Relaxed structures: Fm-3m Au(110) on R-3m TlBiS2(10-14)

3 cells of Au(110) on 1 of TlBiS2(10-14), with [001] along [1-210]; the film is strained by +0.2% and −0.3% in the plane and +0.2% along its normal. The learned potential PET-MAD placed the film on the substrate, for up to three pairs of terminations. DFT then relaxed up to 6 Å on each side of the interface, with the rest of the substrate held and the rest of the film rigid, and the same atoms of each slab alone.

The interface (Au24Bi8S16Tl8), relaxed in r2SCAN+rVV10:
56
Lattice="4.1005 0 0 0 8.7439 0 0 0 48" pbc="T T F"
Tl 2.053 3.996 7.25
S 4.098 6.498 7.462
S 4.097 1.662 7.634
Bi 2.046 8.302 7.572
S 2.055 8.417 10.165
Bi 0.005 1.71 10.307
Tl 0.007 6.008 10.433
S 2.057 3.604 10.486
S 0 1.541 13.276
Bi 2.05 3.501 13.422
Tl 2.05 7.873 13.422
S 0 5.462 13.567
S 2.05 3.464 16.262
Tl 0 1.052 16.407
Bi 0 5.424 16.407
S 2.05 7.385 16.552
S 0 5.387 19.247
Tl 2.05 2.975 19.392
Bi 2.05 7.347 19.392
S 0 0.564 19.538
S 2.05 7.31 22.233
Bi 0 0.526 22.378
Tl 0 4.898 22.378
S 2.05 2.487 22.523
S 0.002 0.462 25.208
Bi 2.052 2.412 25.337
Tl 2.053 6.825 25.311
S 0.003 4.348 25.541
S 2.053 2.402 28.177
Bi 0.005 4.373 28.34
S 2.054 6.266 28.273
Tl 0.008 0.003 28.591
Au 2.063 2.848 30.66
Au 2.063 5.871 30.681
Au 2.063 8.731 30.842
Au 0.012 4.349 31.934
Au 0.013 1.455 32.051
Au 0.013 7.266 32.073
Au 2.064 2.91 33.489
Au 2.064 5.789 33.48
Au 2.064 8.725 33.623
Au 0.014 4.352 34.946
Au 0.014 1.465 34.976
Au 0.014 7.235 34.981
Au 2.063 2.893 36.419
Au 2.063 5.808 36.419
Au 2.063 8.722 36.419
Au 0.011 1.436 37.835
Au 0.011 4.35 37.835
Au 0.011 7.265 37.835
Au 2.063 2.889 39.418
Au 2.063 5.803 39.418
Au 2.063 8.718 39.418
Au 0.015 1.431 40.679
Au 0.015 4.345 40.679
Au 0.015 7.26 40.679

The strained slab of Fm-3m Au(110) alone (Au24), relaxed in r2SCAN+rVV10:
24
Lattice="4.1005 0 0 0 8.7439 0 0 0 23.04" pbc="T T F"
Au 2.068 2.897 6.546
Au 2.068 5.812 6.546
Au 2.068 8.726 6.546
Au 0.018 1.44 7.803
Au 0.018 4.354 7.803
Au 0.018 7.269 7.803
Au 2.067 2.897 9.357
Au 2.067 5.811 9.357
Au 2.067 8.726 9.357
Au 0.017 1.44 10.768
Au 0.017 4.354 10.768
Au 0.017 7.269 10.768
Au 2.067 2.897 12.264
Au 2.067 5.811 12.264
Au 2.067 8.726 12.264
Au 0.014 1.44 13.68
Au 0.014 4.354 13.68
Au 0.014 7.269 13.68
Au 2.066 2.893 15.263
Au 2.066 5.807 15.263
Au 2.066 8.722 15.263
Au 0.018 1.434 16.524
Au 0.018 4.349 16.524
Au 0.018 7.264 16.524
